Relaxed point defects in SbAs3In4 (Pmn21)

Each is one defect in a periodic cell, named by the atoms that it adds and removes. Nearby atoms may have rearranged, and its site needn't be the most stable one. Unless it was free, the lattice is the bulk crystal's, which may come from another functional.

One interstitial In atom (As18In25Sb6, charge -2, atomic moments summing to 0.5 μB), relaxed in r2SCAN+rVV10:
49
Lattice="0 7.5591 -7.1874 8.7311 0 -7.1874 -8.7311 -7.5591 -7.1874" pbc="T T T"
In 0.037 -1.247 -18.834
As -0.015 1.219 -17.902
In 0.094 -6.198 -15.435
In 4.285 1.259 -15.425
In -2.211 -2.722 -15.298
In -4.166 1.124 -15.281
In -0.034 0.721 -15.165
As -2.137 -5.185 -14.402
As -4.26 -1.373 -14.413
As -2.081 2.49 -14.432
As 2.124 2.467 -14.431
Sb 0.111 -1.883 -13.957
In 1.188 -4.383 -12.288
In -2.079 -4.981 -11.763
In -2.324 2.558 -11.789
In 2.05 2.605 -11.808
In 6.558 2.619 -11.831
In 4.401 -1.276 -11.727
In -4.313 -1.18 -11.742
In 4.479 6.174 -11.676
In 0.094 -1.06 -11.208
Sb -4.807 1.514 -11.033
Sb -4.39 -6.282 -10.87
As -6.485 -2.467 -10.879
As 2.217 5.073 -10.871
As -2.186 -2.45 -10.763
Sb 4.322 1.339 -10.787
As -0.111 1.501 -10.792
As 6.641 5.019 -10.752
As 2.293 -2.43 -10.633
In 0.083 -3.959 -9.215
In -6.388 -2.73 -8.274
In -2.179 4.939 -8.284
In -0.005 1.458 -8.151
In 2.374 4.969 -8.225
In -2.437 -2.494 -8.077
In 4.389 1.183 -7.982
In 2.47 -2.495 -7.935
As -6.358 -5.197 -7.35
As -2.273 2.497 -7.28
Sb 0.08 6.261 -7.293
As -4.513 -1.224 -7.191
Sb 0.01 -1.215 -7.242
As 2.237 2.517 -7.228
As 4.599 -1.302 -7.122
In 2.078 2.625 -4.591
In 0.05 -1.158 -4.423
As -2.138 -2.483 -3.723
As -0.056 1.375 -3.694

One interstitial Sb atom (As18In24Sb7, charge +1), relaxed in r2SCAN+rVV10:
49
Lattice="0 7.5591 -7.1874 8.7311 0 -7.1874 -8.7311 -7.5591 -7.1874" pbc="T T T"
In 0.15 -1.208 -18.779
As -0.107 1.269 -17.851
In -2.058 -2.793 -15.384
In 6.492 4.93 -15.364
In -0.231 -6.267 -15.343
In -4.091 0.976 -15.198
In 4.264 1.183 -15.197
In -0.044 1.359 -15.234
As -2.378 -5.18 -14.368
As -4.115 -1.587 -14.419
Sb 0.082 -1.283 -14.406
As -2.192 2.538 -14.36
As 2.162 2.523 -14.388
As 1.299 -4.515 -13.983
Sb -6.157 0.823 -13.371
In -2.12 -5.023 -11.75
In -4.156 -1.476 -11.765
In 4.503 -1.318 -11.792
In 6.611 2.586 -11.794
In -2.088 2.648 -11.748
In 2.087 2.588 -11.745
In 4.472 6.155 -11.658
In 0.08 -1.149 -11.618
In 1.794 -4.644 -11.316
Sb -4.419 1.306 -10.924
Sb -4.404 -6.309 -10.751
As -1.991 -2.558 -10.785
As -6.421 -2.519 -10.822
As -0.038 1.349 -10.798
Sb 4.351 1.29 -10.792
As 2.246 5.033 -10.774
As 6.698 5.032 -10.808
As 2.292 -2.232 -10.629
In -6.331 -2.58 -8.2
In -2.158 -2.596 -8.171
In -0.072 1.341 -8.163
In 2.408 4.874 -8.144
In 2.353 -2.539 -8.002
In 4.213 1.117 -7.986
As -2.274 2.456 -7.254
As -4.262 -1.335 -7.239
As 2.1 2.448 -7.176
Sb 0.094 6.199 -7.218
Sb 0.049 -1.26 -7.137
As 4.475 -1.346 -7.105
In 2.077 2.574 -4.537
In 0.102 -1.182 -4.338
As -2.098 -2.467 -3.612
As -0.038 1.344 -3.588

One interstitial Sb atom (As18In24Sb7, charge +3), relaxed in r2SCAN+rVV10:
49
Lattice="0 7.5591 -7.1874 8.7311 0 -7.1874 -8.7311 -7.5591 -7.1874" pbc="T T T"
In -0.267 -1.381 -18.708
As 0.126 1.235 -18.054
In -0.071 -6.131 -15.381
In 2.253 -2.495 -15.413
In 0.077 1.356 -15.385
In 6.343 4.859 -15.402
In -2.255 -2.638 -15.262
In -4.255 1.28 -15.22
In 4.337 1.188 -15.148
As -2.253 -5.08 -14.359
Sb -0.016 -1.265 -14.364
As -2.103 2.508 -14.421
As 2.204 2.515 -14.383
As -4.404 -1.251 -14.27
Sb -6.483 0.015 -12.799
In -2.001 -5.057 -11.759
In 4.461 -1.333 -11.776
In -2.035 2.633 -11.8
In 6.603 2.547 -11.743
In 2.089 2.621 -11.746
In 4.304 6.244 -11.726
In 2.122 -4.63 -11.637
In -3.977 -1.513 -11.584
In 0.099 -1.095 -11.568
As -6.513 -2.423 -10.904
Sb -4.346 -6.236 -10.801
Sb -4.337 1.284 -10.818
Sb 4.335 1.271 -10.811
As -0.01 1.384 -10.77
As 2.155 5.076 -10.785
As -1.859 -2.634 -10.685
As 2.26 -2.277 -10.664
As 6.355 4.974 -10.684
In 2.281 4.918 -8.175
In -2.204 -2.572 -8.071
In -0.002 1.379 -8.145
In 2.285 -2.561 -8.035
In 4.343 1.165 -8.025
As -4.356 -1.355 -7.225
As 4.41 -1.31 -7.153
As -2.205 2.457 -7.198
As 2.201 2.488 -7.228
Sb -0.055 6.285 -7.217
As -6.536 -5.093 -7.139
Sb 0.026 -1.22 -7.132
In 2.136 2.629 -4.619
In 0.04 -1.125 -4.344
As -2.122 -2.478 -3.631
As 0.031 1.413 -3.617

One interstitial Sb atom (As18In24Sb7, charge -1), relaxed in r2SCAN+rVV10:
49
Lattice="0 7.5591 -7.1874 8.7311 0 -7.1874 -8.7311 -7.5591 -7.1874" pbc="T T T"
In 0.029 -1.223 -18.789
As 0.055 1.29 -18.004
In -0.02 1.362 -15.369
In 6.369 4.868 -15.408
In -0.045 -6.235 -15.321
In -2.302 -2.586 -15.324
In 2.253 -2.622 -15.279
In -4.404 1.208 -15.216
In 4.249 1.011 -14.839
As -2.227 2.533 -14.508
As -2.237 -5.069 -14.419
As -4.397 -1.303 -14.388
Sb -0.034 -1.264 -14.396
As 2.139 2.518 -14.381
In -2.103 2.965 -11.943
In -2.041 -5.047 -11.78
In 2.017 -4.839 -11.792
In -4.42 -1.406 -11.767
In 4.421 6.209 -11.813
In 6.676 2.631 -11.672
In 2.105 2.684 -11.748
In -0.182 -0.952 -11.606
In 4.342 -1.49 -11.526
As -2.142 -2.601 -10.883
As -0.098 1.587 -10.871
Sb -4.367 -6.279 -10.844
As 1.904 -2.314 -10.821
Sb 4.356 1.281 -10.843
As 6.568 5.102 -10.772
As 2.239 5.154 -10.824
As -6.57 -2.489 -10.742
Sb -4.407 2.942 -10.351
Sb -3.265 0.386 -10.082
In 2.211 -2.584 -8.22
In -2.293 -2.524 -8.235
In -0.116 1.416 -8.212
In 2.243 5.011 -8.188
In 4.309 1.213 -8.046
As 4.327 -1.325 -7.262
As 2.14 2.53 -7.272
As -6.587 -5.104 -7.211
Sb -0.023 -1.219 -7.212
Sb -0.075 6.227 -7.208
As -2.266 2.486 -7.087
As -4.388 -1.536 -6.95
In 2.153 2.687 -4.637
In 0.185 -0.955 -4.412
As -1.937 -2.203 -3.595
As 0.097 1.498 -3.564

One interstitial Sb atom (As18In24Sb7, charge -3), loosely relaxed in r2SCAN+rVV10:
49
Lattice="0 7.5591 -7.1874 8.7311 0 -7.1874 -8.7311 -7.5591 -7.1874" pbc="T T T"
In -0.128 -1.261 -18.871
As -0.403 1.091 -17.602
In 0.22 -5.121 -15.593
In -3.949 1.326 -15.34
In 6.361 4.872 -15.31
In -2.376 -2.632 -15.246
In 0.271 1.188 -15.051
As -4.393 -1.199 -14.486
As -2.206 -5.14 -14.4
As -1.805 2.537 -14.358
As 2.429 2.466 -14.307
Sb 0.007 -1.46 -14.245
Sb -6.895 1.102 -13.75
In 4.25 -1.574 -11.861
In -2.16 -4.983 -11.762
In -4.433 -1.252 -11.838
In -2.262 2.548 -11.766
In 2.092 2.532 -11.677
In 6.592 2.482 -11.67
In 4.332 6.11 -11.68
In -0.085 -1.228 -11.46
In 1.654 -5.108 -11.342
Sb -4.483 -6.297 -10.884
As -6.608 -2.461 -10.945
As -2.296 -2.513 -10.788
Sb 4.31 1.084 -10.781
As -0.092 1.33 -10.781
As 2.095 5.012 -10.76
As 2.051 -2.571 -10.694
Sb -4.505 1.299 -10.657
As 6.492 4.944 -10.717
In -6.637 -2.947 -8.334
In -2.331 -2.595 -8.138
In 2.192 -2.646 -8.067
In 0.067 1.402 -8.148
In 2.088 5.108 -8.087
In 4.356 1.14 -7.963
In -4.136 1.113 -7.909
As -4.507 -1.392 -7.295
Sb -0.261 6.458 -7.311
Sb -0.06 -1.247 -7.201
As 2.234 2.575 -7.248
As 4.291 -1.388 -7.139
As -2.1 2.49 -7.123
As -5.154 -4.417 -6.72
In 1.948 2.605 -4.628
In -0.1 -1.283 -4.385
As -2.291 -2.578 -3.588
As -0.031 1.235 -3.577

One interstitial Sb atom (As18In24Sb7, charge +2, atomic moments summing to 0.5 μB), relaxed in r2SCAN+rVV10:
49
Lattice="0 7.5591 -7.1874 8.7311 0 -7.1874 -8.7311 -7.5591 -7.1874" pbc="T T T"
In -0.239 -1.385 -18.721
As 0.149 1.23 -18.036
In 0.044 1.365 -15.372
In 6.362 4.88 -15.394
In -0.044 -6.109 -15.349
In -2.24 -2.596 -15.247
In 4.332 1.194 -15.156
In -4.287 1.293 -15.223
Sb 0.028 -1.25 -14.37
As -2.132 2.524 -14.413
As 2.196 2.52 -14.393
As -2.235 -5.055 -14.344
As -4.405 -1.248 -14.295
Sb -6.5 0.004 -12.809
In 4.457 -1.318 -11.774
In -2.067 2.612 -11.789
In 2.092 2.614 -11.755
In -1.976 -5.07 -11.739
In 2.137 -4.652 -11.687
In 6.618 2.545 -11.748
In 4.324 6.223 -11.722
In -4.026 -1.572 -11.613
In 0.086 -1.105 -11.576
As -6.532 -2.444 -10.892
Sb -4.335 -6.252 -10.81
Sb -4.357 1.242 -10.828
Sb 4.345 1.285 -10.792
As -0.012 1.38 -10.774
As 2.159 5.066 -10.789
As -1.874 -2.635 -10.681
As 2.256 -2.299 -10.684
As 6.383 4.967 -10.68
In -6.448 -2.539 -8.241
In 2.281 4.922 -8.172
In -2.222 -2.555 -8.066
In 2.285 -2.558 -8.053
In -0.001 1.382 -8.145
In 4.355 1.187 -7.998
As -6.524 -5.008 -7.174
As -4.364 -1.322 -7.219
As 4.406 -1.307 -7.156
As -2.208 2.47 -7.203
As 2.197 2.493 -7.206
Sb -0.058 6.295 -7.234
Sb 0.027 -1.222 -7.13
In 2.126 2.624 -4.583
In 0.031 -1.141 -4.337
As -2.135 -2.491 -3.628
As 0.024 1.389 -3.594

One interstitial Sb atom (As18In24Sb7, charge -2, atomic moments summing to 0.5 μB), loosely relaxed in r2SCAN+rVV10:
49
Lattice="0 7.5591 -7.1874 8.7311 0 -7.1874 -8.7311 -7.5591 -7.1874" pbc="T T T"
In -0.141 -1.249 -18.854
As -0.377 1.107 -17.614
In 0.112 -5.352 -15.535
In -2.402 -2.63 -15.275
In -3.94 1.321 -15.311
In 6.376 4.926 -15.319
In 0.275 1.143 -15.062
In 4.585 1.154 -15.1
As -2.276 -5.119 -14.375
As -4.398 -1.2 -14.446
As -1.785 2.511 -14.352
Sb 0.002 -1.52 -14.28
As 2.405 2.467 -14.326
Sb -6.837 1.142 -13.719
In 4.277 -1.548 -11.869
In -4.428 -1.312 -11.788
In -2.257 2.549 -11.766
In -2.172 -4.998 -11.734
In 2.066 2.534 -11.699
In 6.548 2.512 -11.716
In 4.31 6.123 -11.691
In -0.069 -1.251 -11.488
In 1.692 -5.082 -11.298
Sb -4.493 -6.306 -10.85
As -6.646 -2.499 -10.915
As -2.275 -2.529 -10.774
Sb 4.294 1.104 -10.8
As -0.098 1.31 -10.806
As 2.09 5.01 -10.758
As 2.077 -2.548 -10.699
Sb -4.495 1.27 -10.67
As 6.473 4.961 -10.739
In -6.576 -2.917 -8.301
In 0.061 1.398 -8.174
In -2.298 -2.607 -8.125
In 2.185 -2.631 -8.071
In 2.109 5.108 -8.092
In 4.326 1.133 -7.987
As -4.461 -1.359 -7.3
As 2.22 2.578 -7.26
Sb -0.221 6.489 -7.302
Sb -0.053 -1.231 -7.181
As -2.094 2.524 -7.161
As 4.286 -1.38 -7.145
As -5.126 -4.371 -6.713
In 1.961 2.584 -4.641
In -0.089 -1.274 -4.368
As -2.278 -2.567 -3.595
As -0.071 1.272 -3.627

One interstitial As atom (As19In24Sb6, charge +1), loosely relaxed in r2SCAN+rVV10:
49
Lattice="0 7.5591 -7.1874 8.7311 0 -7.1874 -8.7311 -7.5591 -7.1874" pbc="T T T"
In 0.146 -1.195 -18.792
As -0.121 1.266 -17.861
In -2.1 -2.779 -15.403
In -0.217 -6.265 -15.323
In 6.494 4.951 -15.332
In 4.275 1.178 -15.234
In 0.001 1.316 -15.245
In -4.053 0.993 -15.129
As -4.161 -1.573 -14.421
Sb 0.068 -1.327 -14.392
As -2.125 2.538 -14.353
As 2.181 2.507 -14.391
As -2.359 -5.154 -14.349
As 1.497 -4.674 -14.058
As -5.972 0.915 -13.356
In -4.194 -1.476 -11.778
In 4.486 -1.311 -11.778
In 6.598 2.583 -11.808
In -2.158 -5.017 -11.719
In 2.082 2.585 -11.745
In -2.089 2.655 -11.742
In 4.456 6.172 -11.652
In 0.068 -1.155 -11.602
In 1.753 -4.668 -11.401
Sb -4.453 1.308 -11.002
As -6.441 -2.511 -10.813
As -2.025 -2.544 -10.784
As -0.041 1.344 -10.789
Sb 4.343 1.296 -10.775
As 2.227 5.035 -10.782
As 6.688 5.036 -10.827
Sb -4.431 -6.303 -10.69
As 2.275 -2.271 -10.65
In -6.333 -2.568 -8.191
In -2.165 -2.598 -8.173
In -0.051 1.34 -8.152
In 2.372 4.886 -8.154
In 2.332 -2.553 -8.02
In 4.234 1.128 -7.966
As -2.269 2.457 -7.277
As -4.261 -1.334 -7.232
As 2.113 2.46 -7.163
Sb 0.09 6.222 -7.214
Sb 0.039 -1.263 -7.135
As 4.445 -1.346 -7.102
In 2.065 2.578 -4.521
In 0.076 -1.178 -4.335
As -2.118 -2.465 -3.591
As -0.054 1.35 -3.58

One interstitial As atom (As19In24Sb6, charge +3), loosely relaxed in r2SCAN+rVV10:
49
Lattice="0 7.5591 -7.1874 8.7311 0 -7.1874 -8.7311 -7.5591 -7.1874" pbc="T T T"
In 0.037 -1.156 -18.721
As -0.031 1.37 -17.985
In -2.398 -2.727 -15.412
In -0.163 1.452 -15.384
In -0.01 -6.208 -15.323
In 6.513 4.974 -15.256
In -4.424 1.166 -15.201
In 4.508 1.311 -15.245
As -2.221 -5.124 -14.388
Sb 0.005 -1.231 -14.371
As -4.313 -1.32 -14.344
As 2.145 2.388 -14.298
As -2.322 2.506 -14.313
As 2.277 0.04 -13.247
In -2.151 -4.992 -11.751
In 2.084 -4.963 -11.728
In -4.402 -1.373 -11.724
In -2.061 2.534 -11.696
In 6.655 2.592 -11.724
In 4.425 6.215 -11.736
In 4.592 -1.487 -11.598
In 2.079 2.783 -11.628
In -0.095 -1.276 -11.513
Sb 4.34 1.254 -10.851
Sb -4.407 -6.284 -10.797
As -6.572 -2.52 -10.8
As -2.256 -2.534 -10.758
As 2.203 -2.488 -10.844
Sb -4.387 1.266 -10.812
As 0.046 1.279 -10.82
As 6.601 5.068 -10.813
As 2.231 5.179 -10.697
In -6.452 -2.713 -8.198
In -2.22 -2.668 -8.165
In 2.237 -2.455 -8.216
In 0.038 1.35 -8.184
In 2.297 4.962 -8.067
In 4.318 1.166 -8.012
As -6.563 -5.099 -7.162
As 4.368 -1.367 -7.186
As -2.109 2.514 -7.164
As 2.191 2.487 -7.201
Sb -0.051 -1.281 -7.126
As -4.47 -1.234 -7.08
Sb 0.038 6.304 -7.136
In 2.069 2.581 -4.571
In 0.059 -1.153 -4.32
As -0.015 1.347 -3.57
As -1.997 -2.59 -3.504

One interstitial As atom (As19In24Sb6, charge -1), loosely relaxed in r2SCAN+rVV10:
49
Lattice="0 7.5591 -7.1874 8.7311 0 -7.1874 -8.7311 -7.5591 -7.1874" pbc="T T T"
In 0.039 -1.212 -18.787
As 0.136 1.31 -18.014
In -0.009 1.361 -15.384
In 6.351 4.823 -15.409
In -0.056 -6.245 -15.307
In -2.294 -2.589 -15.311
In 2.256 -2.642 -15.282
In -4.408 1.212 -15.237
In 4.186 0.983 -14.831
As -2.221 2.533 -14.544
As -2.238 -5.067 -14.398
As -4.395 -1.296 -14.398
Sb -0.02 -1.261 -14.392
As 2.128 2.526 -14.361
In -2.136 2.999 -11.983
In -1.985 -5.012 -11.753
In 2.16 -4.84 -11.765
In -4.441 -1.376 -11.778
In 4.427 6.199 -11.798
In 6.672 2.639 -11.676
In 2.06 2.664 -11.72
In -0.148 -0.979 -11.594
In 4.35 -1.486 -11.507
Sb -4.329 -6.272 -10.862
As -2.165 -2.553 -10.882
As -0.167 1.565 -10.872
As 1.941 -2.341 -10.791
Sb 4.347 1.294 -10.832
As 2.232 5.147 -10.818
As 6.579 5.106 -10.759
As -6.57 -2.502 -10.746
As -4.32 2.933 -10.52
Sb -3.413 0.514 -10.104
In 2.225 -2.587 -8.196
In -2.289 -2.513 -8.236
In -0.139 1.42 -8.211
In 2.236 5.019 -8.18
In 4.305 1.212 -8.035
As 4.34 -1.331 -7.251
As 2.125 2.529 -7.274
As -6.585 -5.118 -7.198
Sb -0.019 -1.216 -7.216
Sb -0.094 6.213 -7.207
As -2.307 2.453 -7.09
As -4.388 -1.559 -6.939
In 2.159 2.671 -4.635
In 0.174 -0.967 -4.414
As -1.946 -2.219 -3.579
As 0.093 1.485 -3.557

One interstitial As atom (As19In24Sb6, charge -3), loosely relaxed in r2SCAN+rVV10:
49
Lattice="0 7.5591 -7.1874 8.7311 0 -7.1874 -8.7311 -7.5591 -7.1874" pbc="T T T"
In -0.123 -1.244 -18.889
As -0.449 1.081 -17.594
In 0.245 -5.209 -15.458
In -3.979 1.294 -15.372
In -2.385 -2.563 -15.28
In 6.449 4.917 -15.283
In 0.278 1.238 -15.043
As -4.423 -1.185 -14.473
As -2.23 -5.063 -14.409
As -1.849 2.529 -14.368
Sb 0.013 -1.425 -14.28
As 2.451 2.479 -14.3
In -2.169 -4.965 -11.775
In 4.26 -1.579 -11.831
In -4.428 -1.254 -11.829
In -2.254 2.535 -11.765
In 2.093 2.531 -11.671
In 4.323 6.096 -11.716
In 6.62 2.462 -11.65
In -0.073 -1.252 -11.487
In 1.628 -5.185 -11.353
Sb -4.481 -6.31 -10.922
As -6.613 -2.46 -10.949
As -2.296 -2.507 -10.782
Sb 4.315 1.087 -10.775
As -0.084 1.305 -10.791
As 2.094 5.012 -10.761
As 2.046 -2.626 -10.731
Sb -4.505 1.289 -10.652
As 6.494 4.947 -10.748
In -6.664 -2.978 -8.348
In 0.055 1.392 -8.152
In -2.333 -2.589 -8.129
In 2.213 -2.649 -8.103
In 2.084 5.121 -8.087
In 4.361 1.155 -7.956
In -4.127 1.086 -7.902
As -4.526 -1.422 -7.272
As 2.219 2.58 -7.257
Sb -0.2 6.57 -7.318
As 4.312 -1.384 -7.172
Sb -0.044 -1.261 -7.21
As -2.098 2.499 -7.114
As -5.24 -4.533 -6.739
As -6.907 -6.337 -6.476
In 1.944 2.603 -4.632
In -0.1 -1.272 -4.393
As -2.272 -2.591 -3.575
As -0.004 1.229 -3.522

One interstitial As atom (As19In24Sb6, charge +2, atomic moments summing to 0.5 μB), loosely relaxed in r2SCAN+rVV10:
49
Lattice="0 7.5591 -7.1874 8.7311 0 -7.1874 -8.7311 -7.5591 -7.1874" pbc="T T T"
In 0.015 -1.178 -18.714
As 0.002 1.351 -17.982
In -2.464 -2.747 -15.397
In -0.123 1.446 -15.38
In 0.012 -6.195 -15.319
In 6.461 5.002 -15.262
In -4.393 1.175 -15.179
In 4.521 1.338 -15.226
As -2.196 -5.115 -14.368
Sb -0.101 -1.288 -14.437
As -4.378 -1.326 -14.35
As -2.282 2.509 -14.318
As 2.176 2.469 -14.333
As 2.223 -0.084 -13.615
In -2.101 -4.982 -11.742
In 2.112 -4.949 -11.696
In -4.37 -1.381 -11.723
In -2.058 2.586 -11.687
In 6.674 2.581 -11.681
In 4.381 6.193 -11.712
In 4.481 -1.402 -11.605
In -0.003 -1.2 -11.556
In 2.122 2.646 -11.648
Sb -4.36 -6.289 -10.778
As -6.559 -2.511 -10.799
As -2.183 -2.511 -10.815
As 2.186 -2.491 -10.786
Sb -4.356 1.264 -10.804
As 0.024 1.315 -10.77
Sb 4.391 1.276 -10.756
As 6.572 5.06 -10.79
As 2.191 5.094 -10.733
In -6.442 -2.708 -8.199
In -2.221 -2.676 -8.225
In 2.202 -2.506 -8.153
In 0.026 1.369 -8.133
In 2.239 4.959 -8.097
In 4.35 1.169 -7.958
As 4.325 -1.35 -7.158
As 2.207 2.493 -7.178
As -6.538 -5.086 -7.14
Sb -0.097 -1.269 -7.126
As -4.365 -1.249 -7.108
As -2.103 2.559 -7.128
Sb -0.004 6.311 -7.135
In 2.111 2.575 -4.55
In 0.029 -1.19 -4.314
As 0.026 1.33 -3.568
As -2.092 -2.539 -3.51

One interstitial As atom (As19In24Sb6, charge -2, atomic moments summing to 0.5 μB), loosely relaxed in r2SCAN+rVV10:
49
Lattice="0 7.5591 -7.1874 8.7311 0 -7.1874 -8.7311 -7.5591 -7.1874" pbc="T T T"
In -0.134 -1.239 -18.863
As -0.429 1.093 -17.606
In 0.113 -5.509 -15.393
In -2.406 -2.559 -15.311
In -3.949 1.299 -15.34
In 6.425 4.946 -15.308
In 0.283 1.181 -15.056
As -2.293 -5.037 -14.386
As -4.414 -1.175 -14.435
As -1.812 2.515 -14.356
Sb 0.009 -1.497 -14.301
As 2.424 2.475 -14.311
In 4.266 -1.575 -11.843
In -4.427 -1.288 -11.784
In -2.237 2.544 -11.756
In -2.185 -4.972 -11.748
In 2.078 2.535 -11.683
In 6.576 2.488 -11.696
In 4.309 6.11 -11.732
In -0.066 -1.262 -11.502
In 1.642 -5.16 -11.34
Sb -4.484 -6.32 -10.884
As -6.64 -2.486 -10.92
As -2.282 -2.514 -10.769
Sb 4.304 1.092 -10.798
As -0.084 1.296 -10.804
As 2.095 5.016 -10.759
As 6.473 4.958 -10.77
As 2.056 -2.61 -10.731
Sb -4.504 1.287 -10.675
In -6.577 -2.921 -8.313
In 0.058 1.398 -8.168
In -2.293 -2.597 -8.118
In 2.198 -2.643 -8.102
In 2.121 5.131 -8.095
In 4.334 1.152 -7.986
In -4.148 1.131 -7.918
As -4.474 -1.384 -7.279
As 2.217 2.595 -7.262
Sb -0.185 6.533 -7.297
As 4.298 -1.373 -7.182
Sb -0.033 -1.236 -7.185
As -2.096 2.522 -7.152
As -5.227 -4.492 -6.745
As -6.862 -6.312 -6.468
In 1.977 2.596 -4.636
In -0.082 -1.252 -4.369
As -2.261 -2.568 -3.589
As -0.032 1.282 -3.57

In in place of one Sb atom (As18In25Sb5, charge +2, atomic moments summing to 1.1 μB), loosely relaxed in r2SCAN+rVV10:
48
Lattice="0 7.5591 -7.1874 8.7311 0 -7.1874 -8.7311 -7.5591 -7.1874" pbc="T T T"
In -0.012 -1.24 -18.787
As -0.005 1.299 -18.004
In -2.368 -2.578 -15.351
In 0.061 1.575 -15.419
In -0.028 -6.17 -15.345
In 6.455 4.957 -15.333
In -4.422 1.241 -15.195
In 4.435 1.176 -15.174
As -2.216 -5.03 -14.38
As -4.424 -1.269 -14.369
As 2.26 2.474 -14.353
In -0.03 -1.273 -14.321
As -2.193 2.417 -14.35
In -2.108 -4.977 -11.748
In 2.114 -4.996 -11.739
In -4.366 -1.369 -11.739
In 4.383 -1.397 -11.691
In -2.08 2.589 -11.707
In 2.123 2.586 -11.707
In 6.654 2.559 -11.726
In 4.381 6.164 -11.72
In 0.004 -1.188 -11.417
Sb -4.365 -6.304 -10.798
As -6.563 -2.517 -10.827
As -2.185 -2.529 -10.781
As 2.177 -2.542 -10.781
Sb 4.371 1.248 -10.778
Sb -4.352 1.259 -10.783
As 0.01 1.35 -10.755
As 2.177 5.044 -10.783
As 6.559 5.024 -10.785
In -6.354 -2.544 -8.224
In 2.248 4.95 -8.151
In -2.232 -2.647 -8.143
In 2.265 -2.578 -8.138
In 0.003 1.369 -8.109
In 4.339 1.186 -7.976
As -6.603 -4.967 -7.191
Sb -0.003 -1.279 -7.166
As 4.379 -1.335 -7.171
As -2.177 2.515 -7.177
As 2.197 2.507 -7.185
Sb -0.009 6.309 -7.206
As -4.314 -1.346 -7.146
In 2.098 2.56 -4.551
In 0.018 -1.212 -4.357
As -2.159 -2.516 -3.588
As 0.006 1.309 -3.596

In in place of one Sb atom (As18In25Sb5, charge +1, atomic moments summing to 0.5 μB), relaxed in r2SCAN+rVV10:
48
Lattice="0 7.5591 -7.1874 8.7311 0 -7.1874 -8.7311 -7.5591 -7.1874" pbc="T T T"
In 0.002 -1.232 -18.812
As -0.001 1.314 -18.043
In -2.246 -2.576 -15.406
In 0.074 1.5 -15.45
In -0.024 -6.165 -15.329
In 6.444 4.96 -15.337
In -4.405 1.24 -15.174
In 4.405 1.153 -15.165
As -2.223 -5.022 -14.388
As -4.343 -1.282 -14.385
In -0.03 -1.242 -14.258
As -2.165 2.386 -14.324
As 2.238 2.466 -14.342
In 2.116 -4.954 -11.75
In -2.111 -4.94 -11.752
In -4.31 -1.382 -11.747
In 4.342 -1.416 -11.678
In -2.056 2.564 -11.67
In 2.096 2.575 -11.69
In 6.648 2.554 -11.736
In 4.378 6.169 -11.733
In -0.015 -1.149 -11.528
As -6.537 -2.514 -10.886
Sb -4.348 -6.307 -10.782
Sb 4.368 1.242 -10.785
Sb -4.366 1.254 -10.786
As 2.185 5.041 -10.774
As 6.565 5.025 -10.831
As -2.161 -2.52 -10.721
As 2.137 -2.524 -10.743
As 0.018 1.341 -10.673
In -6.456 -2.506 -8.295
In -2.278 -2.671 -8.105
In 2.252 -2.592 -8.12
In -0.005 1.389 -8.062
In 2.296 4.958 -8.137
In 4.339 1.191 -7.988
As -6.594 -4.935 -7.21
Sb -0.026 -1.282 -7.157
As 4.365 -1.328 -7.175
As -2.207 2.514 -7.176
As 2.207 2.511 -7.17
Sb 0.005 6.299 -7.232
As -4.39 -1.372 -7.141
In 2.113 2.549 -4.543
In 0.018 -1.216 -4.352
As -2.173 -2.517 -3.595
As 0.006 1.312 -3.589

In in place of one As atom (As17In25Sb6, charge +2), relaxed in r2SCAN+rVV10:
48
Lattice="0 7.5591 -7.1874 8.7311 0 -7.1874 -8.7311 -7.5591 -7.1874" pbc="T T T"
In 0.027 -1.381 -18.955
In -0.02 1.292 -17.772
In 0.012 -6.187 -15.402
In -2.233 -2.517 -15.356
In 2.247 -2.504 -15.34
In 6.405 4.964 -15.331
In -4.286 1.186 -15.165
In 4.309 1.205 -15.072
In -0.043 1.46 -15.078
As -2.218 -5.038 -14.56
As -4.343 -1.324 -14.363
Sb 0.002 -1.258 -14.289
As -2.255 2.527 -14.197
As 2.2 2.52 -14.232
In 2.15 -4.912 -11.991
In -2.177 -4.788 -12.001
In 6.662 2.566 -11.764
In 4.375 6.179 -11.767
In -4.319 -1.386 -11.738
In 4.376 -1.414 -11.741
In -2.162 2.589 -11.585
In 2.103 2.642 -11.625
In 0.046 -1.186 -11.498
Sb -4.214 -6.29 -10.799
As -6.523 -2.496 -10.789
Sb 4.352 1.237 -10.775
As 6.555 5.061 -10.801
As 2.172 -2.577 -10.75
As -2.124 -2.517 -10.72
Sb -4.495 1.217 -10.709
As -0.02 1.334 -10.722
As 2.19 5.106 -10.748
In -2.289 -2.634 -8.07
In 2.252 -2.643 -8.096
In -0.018 1.363 -8.096
In 2.325 4.953 -8.135
In 4.313 1.166 -7.99
As -6.495 -5.032 -7.38
Sb 0.001 6.263 -7.313
As -4.367 -1.332 -7.171
Sb -0.01 -1.286 -7.194
As 4.337 -1.334 -7.187
As -2.218 2.508 -7.197
As 2.19 2.506 -7.178
In 2.157 2.589 -4.555
In 0.012 -1.228 -4.4
As 0.037 1.313 -3.651
As -2.183 -2.489 -3.57
